Relaxed structures from a DFT study of the aqueous equilibrium [Bi(HO2)2(H2O)4]⁺ + HO2⁻ ⇌ [Bi(HO2)2(H2O2)(OH)(H2O)] + 2 H2O; ligand, in any protonation state: peroxide

They can include metastable forms and fragments. Learned potentials proposed many of the starting structures.

A dissolved species (1 Bi, 7 H and 8 O atoms, singlet), relaxed in B3LYP-D4 in a continuum of water:
16
pbc="F F F"
Bi 0.333 0.253 0.755
O 0.85 0.838 -1.998
O 1.593 -0.299 -2.481
O -0.403 -1.183 2.249
O 0.654 -1.289 3.242
O -1.959 0.37 -1.245
O -1.252 -0.64 -0.488
O 1.706 -1.252 -0.053
O -1.932 1.743 1.17
H -2.261 1.579 0.263
H 1.323 -2.143 0.02
H -1.3 0.647 -1.913
H 1.734 -0.804 -1.613
H 1.146 -2.078 2.949
H -1.726 2.691 1.198
H 1.494 1.567 -2.054

A dissolved species (1 Bi, 5 H and 7 O atoms, singlet), relaxed in B3LYP-D4 in a continuum of water:
13
pbc="F F F"
Bi 0.785 -0.743 0.472
O -0.854 1.346 1.587
O -2.212 0.981 1.275
O 0.635 0.83 -1.047
O 1.035 2.103 -0.481
O 1.096 -2.101 -1.218
O 2.494 -1.974 -1.593
O -1.291 -1.295 0.354
H -1.545 -1.498 -0.562
H 2.463 -1.323 -2.317
H -2.061 0.065 0.884
H 0.276 2.338 0.088
H -0.819 1.273 2.559

A dissolved species (1 Bi, 3 H and 6 O atoms, singlet), relaxed in B3LYP-D4 in a continuum of water:
10
pbc="F F F"
Bi 0.688 0.036 0.251
O -1.099 0.729 1.28
O -0.931 0.445 2.693
O -0.403 -1.791 -0.204
O 0.472 -2.619 -1.015
O -0.169 0.859 -1.57
O 0.341 2.21 -1.719
H -0.708 1.32 3.059
H 0.778 -3.29 -0.378
H 1.03 2.102 -2.399

A dissolved species (1 Bi, 7 H and 8 O atoms, singlet), relaxed in B3LYP-D4 in a continuum of water:
16
pbc="F F F"
Bi 0.428 -0.023 0.727
O 1.548 0.946 -1.768
O 2.249 -0.196 -2.298
O -0.477 -1.622 1.947
O -1.174 -1.039 3.079
O -1.422 0.573 -1.58
O -0.847 -0.606 -0.968
O 1.697 -1.575 -0.136
O -2.029 1.061 1.176
H -2.233 1.252 0.241
H 2.438 -1.779 0.459
H -0.665 0.957 -2.066
H 2.161 -0.841 -1.524
H -1.947 -0.608 2.667
H -1.992 1.927 1.611
H 2.266 1.573 -1.566

A dissolved species (1 Bi, 7 H and 8 O atoms, singlet), relaxed in B3LYP-D4 in a continuum of water:
16
pbc="F F F"
Bi 1.162 0.308 -0.348
O 0.143 -0.333 -2.226
O -0.962 -1.23 -1.924
O -0.828 0.459 0.621
O -1.863 0.851 -0.306
O 0.762 -1.9 0.026
O 0.04 -2.12 1.264
O 1.505 0.029 2.247
O 0.143 2.543 -1.297
H -0.544 -1.828 -1.254
H -1.903 0.08 -0.921
H -0.713 -1.493 1.183
H 2.448 -0.117 2.431
H 1.082 -0.85 2.345
H 0.322 3.296 -0.709
H -0.794 2.305 -1.132

A dissolved species (1 Bi, 7 H and 8 O atoms, singlet), relaxed in B3LYP-D4 in a continuum of water:
16
pbc="F F F"
Bi 0.058 -0.658 0.188
O 1.917 0.33 2.496
O 0.517 0.306 2.135
O -2.738 -0.219 1.203
O -1.804 0.597 0.444
O -2.513 0.431 -2.098
O -1.465 -0.526 -2.353
O 0.934 1.043 -0.757
O 2.54 -1.457 0.556
H 1.055 0.868 -1.705
H -2.348 0.634 -1.129
H -3.333 -0.574 0.518
H 2.2 1.215 2.202
H 3.116 -1.121 -0.149
H 2.691 -0.858 1.323
H -0.825 -0.009 -2.876

A dissolved species (1 Bi, 9 H and 9 O atoms, singlet), relaxed in B3LYP-D4 in a continuum of water:
19
pbc="F F F"
Bi -0.649 0.359 0.678
O -1.107 -1.92 0.789
O -1.46 -2.574 -0.459
O -0.447 2.083 -0.874
O -0.206 1.54 -2.213
O 1 -0.561 -0.463
O 1.964 0.387 -0.975
O 0.495 -0.839 2.803
O -2.155 -0.138 -1.221
O 1.501 1.732 1.409
H -0.595 -2.825 -0.83
H -0.295 2.328 -2.776
H 1.448 0.857 -1.672
H 0.195 -1.755 2.671
H 0.088 -0.562 3.64
H -2.037 -1.117 -1.291
H -1.681 0.267 -1.977
H 1.921 1.262 2.147
H 2.02 1.477 0.615

A dissolved species (1 Bi, 7 H and 8 O atoms, singlet), relaxed in B3LYP-D4 in a continuum of water:
16
pbc="F F F"
Bi -0.754 0.146 0.814
O 0.986 0.711 -0.415
O 1.456 -0.351 -1.279
O -1.169 -1.499 -0.64
O -1.065 -1.071 -2.023
O 0.551 -1.346 1.853
O 1.562 -1.938 0.994
O 0.497 2.232 1.962
O -1.915 1.394 -1.226
H 1.458 2.095 1.955
H -1.776 0.63 -1.833
H -0.094 -0.903 -2.098
H 1.712 -1.044 -0.626
H 1.165 -2.796 0.757
H 0.26 2.292 2.902
H -2.875 1.448 -1.097

A dissolved species (1 Bi, 9 H and 9 O atoms, singlet), relaxed in B3LYP-D4 in a continuum of water:
19
pbc="F F F"
Bi -0.037 0.229 -0.521
O 1.598 -2.902 -0.892
O 2.265 -1.631 -0.745
O -1.802 1.502 1.625
O -1.991 0.792 0.375
O 1.653 -0.809 1.802
O 0.252 -0.85 1.419
O -0.778 -1.722 -1.134
O -1.488 0.865 -2.661
O 1.002 1.95 1.543
H 2.31 -1.504 0.235
H -1.868 0.793 2.289
H 1.795 0.145 1.981
H 0.647 -2.608 -1.036
H -1.112 -1.688 -2.046
H -1.432 1.822 -2.824
H -2.431 0.699 -2.499
H 1.347 2.818 1.282
H 0.071 2.1 1.806

A dissolved species (1 Bi, 9 H and 9 O atoms, singlet), relaxed in B3LYP-D4 in a continuum of water:
19
pbc="F F F"
Bi 0.057 -0.124 0.007
O 1.498 1.919 1.883
O 0.863 1.887 0.58
O -1.816 0.852 0.75
O -2.989 0.001 0.723
O 0.373 0.825 -2.954
O -0.513 1.035 -1.824
O 2.402 -0.142 -1.409
O -1.853 -1.775 -1.001
O 0.394 -0.442 2.694
H 2.442 1.81 1.671
H -3.017 -0.363 1.626
H -0.062 0.105 -3.445
H 2.65 -1.053 -1.634
H 1.925 0.195 -2.201
H -2.538 -1.337 -0.446
H -1.761 -2.667 -0.631
H 1.052 -1.133 2.871
H 0.892 0.405 2.741

A dissolved species (1 Bi, 9 H and 9 O atoms, singlet), relaxed in B3LYP-D4 in a continuum of water:
19
pbc="F F F"
Bi -0.046 0.38 0.002
O -0.995 1.151 2.76
O -1.183 0.029 1.858
O 0.28 -1.86 0.001
O -0.868 -2.605 -0.486
O 1.884 -1.859 -2.055
O 1.657 -0.452 -2.279
O 2.074 -0.148 1.57
O -1.853 -0.247 -1.059
O -1.571 2.639 0.464
H 2.105 -1.101 1.759
H 1.316 -2.003 -1.23
H -1.165 3.488 0.228
H -1.783 -0.012 -1.999
H -1.447 -1.873 -0.847
H -1.414 1.89 2.271
H -2.396 2.599 -0.046
H 2.902 0.036 1.097
H 2.505 -0.052 -2.01

A dissolved species (1 Bi, 9 H and 9 O atoms, singlet), relaxed in B3LYP-D4 in a continuum of water:
19
pbc="F F F"
Bi 0.423 -0.155 0.207
O 0.849 1.168 1.981
O 1.261 0.345 3.113
O -0.735 -2.573 1.891
O -0.663 -1.13 1.942
O -1.665 1.667 -1.176
O -1.535 0.834 -0.002
O 0.052 0.037 -2.664
O 0.997 2.307 -0.648
O -0.799 -2.338 -0.809
H 0.566 -0.355 3.108
H 0.116 -2.858 2.27
H -0.977 2.351 -1.036
H 0.756 0.599 -3.021
H -0.683 0.657 -2.475
H 1.499 2.786 0.032
H 1.562 2.308 -1.438
H -0.176 -2.86 -1.337
H -0.848 -2.791 0.062

A dissolved species with 12 outer waters (1 Bi, 29 H and 19 O atoms, singlet), relaxed in B3LYP-D4 in a continuum of water:
49
pbc="F F F"
Bi 1.475 -0.299 1.214
O -0.272 1.084 3.017
O -1.477 1.205 2.234
O 1.252 1.391 -0.219
O 1.695 2.613 0.423
O 1.991 -1.49 -0.573
O 3.395 -1.216 -0.818
O -0.596 -0.785 0.858
H -0.869 -0.768 -0.095
H 3.377 -0.483 -1.502
H -1.319 0.461 1.562
H 0.826 3.062 0.626
H -0.525 0.38 3.694
O 1.174 0.231 -4.155
H 0.952 -0.668 -3.806
H 1.148 0.164 -5.121
O -0.772 3.531 0.914
H -0.837 4.264 1.545
H -1.118 2.744 1.398
O 0.592 -2.033 -2.765
H 1.16 -1.89 -1.956
H 0.724 -2.953 -3.037
O -1.209 -2.656 2.619
H -1.14 -2.011 1.859
H -1.922 -3.275 2.406
O -0.398 1.686 -2.328
H 0.216 1.652 -1.55
H 0.127 1.306 -3.065
O -1.58 -0.706 -1.696
H -1.271 0.203 -1.944
H -0.943 -1.307 -2.145
O -3.758 -1.393 -0.13
H -4.561 -1.221 -0.644
H -3.015 -1.131 -0.722
O 1.504 -2.702 2.379
H 0.548 -2.913 2.511
H 1.823 -3.353 1.734
O -3.989 -0.326 2.461
H -3.869 -0.673 1.549
H -3.187 0.201 2.624
O -0.974 -0.862 4.658
H -1.169 -1.579 4.003
H -1.821 -0.675 5.091
O 3.488 0.689 -2.696
H 2.7 0.582 -3.277
H 3.425 1.606 -2.338
O 3.355 3.266 -1.644
H 2.924 3.877 -2.26
H 2.721 3.168 -0.893

A dissolved species with 12 outer waters (1 Bi, 31 H and 20 O atoms, singlet), relaxed in B3LYP-D4 in a continuum of water:
52
pbc="F F F"
Bi 0.749 0.407 0.279
O 2.1 0.304 -2.117
O 2.458 -1.06 -2.404
O -0.421 -0.67 1.846
O -1.4 0.075 2.605
O -0.823 1.013 -2.239
O -0.949 0.064 -1.151
O 1.38 -1.662 -0.149
O -0.939 2.314 1.203
H -1.611 2.492 0.496
H 1.877 -2.054 0.604
H -0.49 0.425 -2.971
H 2.148 -1.496 -1.539
H -2.251 -0.384 2.325
H -1.34 1.676 1.839
H 2.95 0.805 -1.999
O -2.644 2.776 -0.909
H -2.007 2.446 -1.572
H -3.23 1.999 -0.787
O -3.53 -1.248 1.752
H -3.646 -0.805 0.877
H -3.119 -2.123 1.538
O 1.105 3.309 -1.925
H 0.49 2.556 -2.023
H 1.017 3.602 -0.987
O -0.884 -2.766 -1.129
H -0.004 -2.533 -0.734
H -1.207 -1.876 -1.371
O 0.083 -0.859 -3.979
H 0.322 -0.556 -4.868
H 0.936 -1.091 -3.553
O 3.715 2.378 -1.834
H 2.818 2.799 -1.861
H 4.045 2.545 -0.938
O -3.568 0.127 -0.626
H -4.038 -0.276 -1.372
H -2.597 0.033 -0.838
O 2.65 -2.594 2.219
H 2.715 -1.639 2.426
H 1.772 -2.859 2.574
O -2.217 -3.616 1.143
H -1.774 -3.339 0.303
H -1.499 -3.573 1.809
O 2.558 0.242 2.366
H 3.374 0.747 2.215
H 2.172 0.622 3.173
O 1.028 4.148 0.726
H 1.859 3.885 1.15
H 0.356 3.518 1.071
O -0.038 -3.059 2.907
H -0.191 -2.127 2.579
H -0.261 -3.043 3.85
